Relaxed structures from a DFT study of the reaction O-SiMe3* + MgCp2 → O-Mg(C5H5)* + Si(C5H5)Me3 (inhibitor's displacement; following O-H* + SiMe3(NMe2) → O-SiMe3* + HNMe2; the grafted Si is bonded to one O of the surface) on α-cristobalite SiO2(101) with 4.9 single silanols per nm²

They can include metastable forms and reference structures, such as a clean host or a free molecule. Learned potentials proposed many of the starting structures, and made any amorphous part.

A slab (C5H20MgO64Si32), relaxed in r2SCAN+rVV10 with the first 40 atoms held:
122
Lattice="12.8567 0 0 -2.0524 12.6918 0 0 0 27.5" pbc="T T F"
H 7.08 2.814 6
H 3.353 5.987 6
H -0.375 9.16 6
H 8.755 12.333 6
H 1.73 0.184 6.474
H 10.859 3.357 6.474
H 7.132 6.53 6.474
H 3.405 9.703 6.474
O 5.86 1.102 7.332
O 2.133 4.275 7.332
O 11.262 7.448 7.332
O 7.535 10.621 7.332
Si 6.589 2.542 7.355
Si 2.862 5.715 7.355
Si -0.866 8.888 7.355
Si 8.264 12.061 7.355
Si 2.254 0.294 7.843
O 9.266 0.518 7.774
Si 11.383 3.467 7.843
O 5.539 3.691 7.774
Si 7.656 6.64 7.843
O 1.812 6.864 7.774
Si 3.929 9.813 7.843
O 10.942 10.037 7.774
O 0 2.816 7.898
O 9.129 5.989 7.898
O 5.402 9.162 7.898
O 1.675 12.335 7.898
Si 5.232 0.017 8.345
O 2.383 1.84 8.29
Si 1.505 3.19 8.345
O 11.512 5.013 8.29
Si 10.634 6.363 8.345
O 7.785 8.186 8.29
Si 6.907 9.536 8.345
O 4.058 11.358 8.29
O 7.806 2.577 8.414
O 4.078 5.75 8.414
O 0.351 8.923 8.414
O 9.48 12.096 8.414
Si 10.775 11.238 8.848
Si 9.109 1.721 8.854
O 10.407 2.679 8.861
Si 5.376 4.891 8.861
O 6.679 5.847 8.861
Si 1.651 8.067 8.852
O 2.952 9.023 8.866
O -0.772 12.185 8.866
O 5.284 0.604 9.844
O 1.517 3.838 9.819
O 10.652 7.01 9.821
O 6.918 10.183 9.821
O 10.536 10.656 10.335
O 8.951 1.153 10.358
O 5.181 4.34 10.367
O 1.453 7.528 10.364
O 0.043 2.194 11.242
O 9.139 5.38 11.223
O 5.419 8.552 11.234
Si 4.57 0.479 11.279
Si 0.849 3.604 11.265
Si 9.952 6.779 11.251
Si 6.221 9.961 11.253
O 1.633 11.8 11.326
O 3.627 1.759 11.482
O -0.164 4.829 11.58
O 8.948 8.003 11.568
O 5.217 11.185 11.57
Si 9.381 1.403 11.902
Si 5.61 4.556 11.919
Si 1.891 7.742 11.907
Si 10.991 10.879 11.868
O -0.397 10.238 12.089
O 10.847 0.812 12.226
O 7.09 3.964 12.176
O 3.362 7.16 12.186
O -1.712 12.441 12.228
O 9.476 2.976 12.251
O 5.728 6.133 12.275
O 1.985 9.319 12.302
Si 12.413 1.156 12.397
O 1.994 3.62 12.395
Si 8.638 4.347 12.377
O 11.101 6.782 12.391
Si 4.918 7.519 12.389
O 7.373 9.966 12.39
Si 1.123 10.676 12.35
O 5.689 0.411 12.454
Si -0.421 5.932 12.736
Si 8.691 9.098 12.736
O 8.289 0.639 12.815
Si 3.315 2.732 12.769
O 0.826 6.964 12.84
O 9.952 10.109 12.839
Si 5.01 12.279 12.754
O 4.56 3.787 12.87
O 8.889 5.051 13.829
O 5.157 8.232 13.839
O -0.11 1.803 13.853
O 1.314 11.335 13.873
O 3.018 1.847 14.042
H 0.839 1.84 14.068
O 8.347 8.344 14.137
H 9.793 4.99 14.168
O -0.76 5.204 14.152
H 6.062 8.193 14.18
H 4.964 10.578 14.205
O 4.837 11.534 14.18
H -0.339 4.358 14.336
H 8.678 7.445 14.254
H 1.502 10.686 14.566
Mg 3.627 0.379 15.041
H 6.252 0.373 16.539
H 2.978 10.689 16.455
C 5.204 0.201 16.73
C 2.498 11.634 16.675
C 1.137 11.829 17.017
C 4.248 1.169 17.125
H 0.381 11.061 17.099
C 3.002 0.516 17.291
H 4.432 2.224 17.258
H 2.077 0.981 17.597

A slab (C5H20MgO64Si32), relaxed in r2SCAN+rVV10 with the first 40 atoms held:
122
Lattice="12.8567 0 0 -2.0524 12.6918 0 0 0 27.5" pbc="T T F"
H 7.08 2.814 6
H 3.353 5.987 6
H -0.375 9.16 6
H 8.755 12.333 6
H 1.73 0.184 6.474
H 10.859 3.357 6.474
H 7.132 6.53 6.474
H 3.405 9.703 6.474
O 5.86 1.102 7.332
O 2.133 4.275 7.332
O 11.262 7.448 7.332
O 7.535 10.621 7.332
Si 6.589 2.542 7.355
Si 2.862 5.715 7.355
Si -0.866 8.888 7.355
Si 8.264 12.061 7.355
Si 2.254 0.294 7.843
O 9.266 0.518 7.774
Si 11.383 3.467 7.843
O 5.539 3.691 7.774
Si 7.656 6.64 7.843
O 1.812 6.864 7.774
Si 3.929 9.813 7.843
O 10.942 10.037 7.774
O 0 2.816 7.898
O 9.129 5.989 7.898
O 5.402 9.162 7.898
O 1.675 12.335 7.898
Si 5.232 0.017 8.345
O 2.383 1.84 8.29
Si 1.505 3.19 8.345
O 11.512 5.013 8.29
Si 10.634 6.363 8.345
O 7.785 8.186 8.29
Si 6.907 9.536 8.345
O 4.058 11.358 8.29
O 7.806 2.577 8.414
O 4.078 5.75 8.414
O 0.351 8.923 8.414
O 9.48 12.096 8.414
Si 9.106 1.72 8.849
O 10.407 2.676 8.865
Si 5.377 4.89 8.856
O 6.678 5.847 8.864
Si 1.65 8.068 8.859
O 2.957 9.017 8.862
Si 10.781 11.238 8.854
O -0.777 12.196 8.862
O 5.275 0.673 9.81
O 1.525 3.828 9.828
O 10.644 7.003 9.825
O 6.905 10.169 9.832
O 8.922 1.141 10.35
O 5.187 4.304 10.351
O 1.454 7.531 10.37
O 10.586 10.665 10.351
Si 4.545 0.407 11.217
O 0.029 2.203 11.247
O 9.149 5.378 11.248
O 1.729 11.68 11.163
Si 0.849 3.601 11.271
Si 9.961 6.781 11.264
O 5.469 8.519 11.292
Si 6.248 9.936 11.282
O 3.53 1.624 11.514
O -0.141 4.833 11.601
O 8.964 8.007 11.595
O 5.228 11.151 11.622
Si 9.397 1.383 11.878
Si 5.631 4.504 11.897
Si 1.91 7.758 11.912
Si 11.077 10.888 11.882
O -0.314 10.283 12.129
O 10.852 0.764 12.167
O 9.5 2.95 12.233
O 7.112 3.92 12.163
O 3.373 7.122 12.162
O -1.675 12.461 12.235
O 5.726 6.071 12.268
O 2.042 9.313 12.317
O 5.71 0.458 12.353
Si 12.405 1.142 12.382
O 2.001 3.58 12.41
Si 8.656 4.32 12.381
O 11.117 6.786 12.396
Si 4.924 7.464 12.408
O 7.415 9.991 12.403
Si 1.226 10.727 12.407
Si 3.318 2.686 12.721
Si -0.4 5.948 12.749
Si 8.742 9.127 12.747
Si 4.994 12.335 12.69
O 8.327 0.605 12.827
O 4.585 3.69 12.829
O 0.849 6.967 12.85
O 10.013 10.12 12.836
O 1.543 11.487 13.764
O -0.21 1.803 13.852
O 8.901 4.977 13.851
O 5.146 8.103 13.886
H 3.207 0.898 14.053
O 3.016 1.853 14.086
H 0.698 1.749 14.183
H 9.814 4.953 14.169
O -0.754 5.219 14.163
H 6.058 8.123 14.205
O 8.385 8.414 14.168
O 4.648 11.667 14.178
H -0.335 4.373 14.351
H 8.808 7.574 14.373
H 5.379 11.272 14.667
Mg 2.858 11.037 15.054
H 3.01 8.161 16.009
C 2.98 9.159 16.421
H 5.142 9.667 16.611
H 0.799 9.549 16.662
C 4.108 9.964 16.728
C 1.818 9.887 16.776
C 2.224 11.146 17.284
C 3.642 11.192 17.259
H 4.256 12.009 17.608
H 1.571 11.924 17.654

A slab (C5H20MgO64Si32), relaxed in r2SCAN+rVV10 with the first 40 atoms held:
122
Lattice="12.8567 0 0 -2.0524 12.6918 0 0 0 27.5" pbc="T T F"
H 7.08 2.814 6
H 3.353 5.987 6
H -0.375 9.16 6
H 8.755 12.333 6
H 1.73 0.184 6.474
H 10.859 3.357 6.474
H 7.132 6.53 6.474
H 3.405 9.703 6.474
O 5.86 1.102 7.332
O 2.133 4.275 7.332
O 11.262 7.448 7.332
O 7.535 10.621 7.332
Si 6.589 2.542 7.355
Si 2.862 5.715 7.355
Si -0.866 8.888 7.355
Si 8.264 12.061 7.355
Si 2.254 0.294 7.843
O 9.266 0.518 7.774
Si 11.383 3.467 7.843
O 5.539 3.691 7.774
Si 7.656 6.64 7.843
O 1.812 6.864 7.774
Si 3.929 9.813 7.843
O 10.942 10.037 7.774
O 0 2.816 7.898
O 9.129 5.989 7.898
O 5.402 9.162 7.898
O 1.675 12.335 7.898
Si 5.232 0.017 8.345
O 2.383 1.84 8.29
Si 1.505 3.19 8.345
O 11.512 5.013 8.29
Si 10.634 6.363 8.345
O 7.785 8.186 8.29
Si 6.907 9.536 8.345
O 4.058 11.358 8.29
O 7.806 2.577 8.414
O 4.078 5.75 8.414
O 0.351 8.923 8.414
O 9.48 12.096 8.414
Si 9.106 1.719 8.853
O 10.407 2.675 8.866
Si 5.378 4.895 8.856
O 6.681 5.848 8.864
Si 1.649 8.064 8.854
O 2.954 9.018 8.862
Si 10.781 11.236 8.857
O -0.778 12.197 8.861
O 5.227 0.649 9.837
O 1.51 3.844 9.815
O 10.644 7.004 9.824
O 6.963 10.181 9.816
O 1.453 7.474 10.343
O 8.916 1.149 10.357
O 5.192 4.353 10.37
O 10.593 10.66 10.353
O 0.049 2.188 11.239
Si 0.823 3.612 11.249
O 5.45 8.522 11.189
Si 6.254 9.925 11.23
Si 4.531 0.417 11.279
O 9.182 5.353 11.252
Si 9.965 6.774 11.263
O 1.678 11.715 11.26
O 5.228 11.145 11.511
O 3.572 1.665 11.645
O -0.201 4.818 11.575
O 8.944 7.984 11.587
Si 9.382 1.362 11.895
Si 5.645 4.575 11.911
Si 1.905 7.726 11.88
Si 11.067 10.872 11.893
O 3.383 7.115 12.141
O 10.852 0.771 12.168
O 7.111 3.965 12.184
O 2.029 9.284 12.226
O -0.337 10.254 12.165
O -1.69 12.447 12.245
O 9.461 2.924 12.283
O 5.76 6.142 12.302
O 5.722 0.419 12.405
Si 12.409 1.138 12.381
O 1.989 3.66 12.365
Si 8.665 4.323 12.4
O 11.119 6.803 12.397
Si 4.92 7.518 12.357
O 7.377 9.955 12.392
Si 1.212 10.678 12.458
Si -0.414 5.934 12.734
Si 8.717 9.105 12.738
Si 5.007 12.249 12.658
O 8.322 0.541 12.824
Si 3.305 2.811 12.76
O 0.86 6.923 12.826
O 9.975 10.11 12.826
O 4.586 3.796 12.855
O -0.2 1.822 13.839
O 5.156 8.296 13.785
O 8.92 5.004 13.858
O 1.534 11.307 13.862
O -0.767 5.199 14.146
H 6.052 8.213 14.144
H 4.954 10.474 14.051
O 4.67 11.405 14.055
H 0.714 1.791 14.16
O 2.883 2.179 14.195
H 9.834 4.977 14.174
O 8.355 8.379 14.152
H -0.366 4.339 14.314
H 8.748 7.517 14.326
H 3.457 1.555 14.657
Mg 2.874 11.794 15.062
H 5.133 2.092 15.961
C 5.064 1.086 16.353
H 7.205 0.499 16.539
H 2.862 0.777 16.645
C 6.163 0.26 16.694
C 3.873 0.405 16.735
C 3.606 11.76 17.263
C 2.188 11.85 17.288
H 4.196 10.939 17.646
H 1.508 11.106 17.674

A molecule (C8H14Si), relaxed in r2SCAN+rVV10:
23
C8H14Si
Si -0.869 0.122 -0.004
C -0.401 1.03 1.555
H -1.262 1.582 1.938
H -0.067 0.343 2.334
H 0.403 1.744 1.372
C -1.647 1.295 -1.237
H -2.595 1.683 -0.856
H -1.854 0.798 -2.188
H -0.997 2.149 -1.44
C -2.074 -1.258 0.379
H -2.337 -1.822 -0.519
H -3 -0.854 0.796
H -1.662 -1.959 1.107
C 0.683 -0.665 -0.827
C 1.64 0.425 -1.113
C 2.694 0.315 -0.263
C 2.522 -0.865 0.551
C 1.363 -1.481 0.202
H 0.282 -1.203 -1.692
H 1.481 1.199 -1.85
H 3.528 1 -0.193
H 3.208 -1.192 1.321
H 0.96 -2.389 0.626
